Relaxed crystal structures

CaNiRh (Imma), relaxed in r2SCAN:
{"group": "Imma", "cell": {"a": 5.319, "b": 5.047, "c": 7.264}, "sites": [["Ca", "4e", 0, 0.25, 0.3737], ["Ni", "4a", 0, 0, 0], ["Rh", "4d", 0.25, 0.25, 0.75]]}

CaIrBe (Imma), relaxed in r2SCAN:
{"group": "Imma", "cell": {"a": 5.518, "b": 5.053, "c": 6.863}, "sites": [["Ca", "4e", 0, 0.25, 0.3795], ["Be", "4a", 0, 0, 0], ["Ir", "4d", 0.25, 0.25, 0.75]]}

CaNiRu (Imma), relaxed in r2SCAN:
{"group": "Imma", "cell": {"a": 4.956, "b": 5.307, "c": 7.544}, "sites": [["Ca", "4e", 0, 0.25, 0.3782], ["Ni", "4a", 0, 0, 0], ["Ru", "4d", 0.25, 0.25, 0.75]]}

CaNiPt (Imma), relaxed in r2SCAN:
{"group": "Imma", "cell": {"a": 5.436, "b": 5.086, "c": 7.281}, "sites": [["Ca", "4e", 0, 0.25, 0.3717], ["Ni", "4a", 0, 0, 0], ["Pt", "4d", 0.25, 0.25, 0.75]]}

CaNiIr (P4122), relaxed in r2SCAN:
{"group": "P4_122", "cell": {"a": 5.166, "c": 7.351}, "sites": [["Ca", "4c", 0.2525, 0.2525, 0.375], ["Ir", "4a", 0, 0.25, 0], ["Ni", "4b", 0.5, 0.2474, 0]]}

CaNiRh (P4122), relaxed in r2SCAN:
{"group": "P4_122", "cell": {"a": 5.158, "c": 7.32}, "sites": [["Ca", "4c", 0.2492, 0.2492, 0.375], ["Rh", "4a", 0, 0.2585, 0], ["Ni", "4b", 0.5, 0.2563, 0]]}
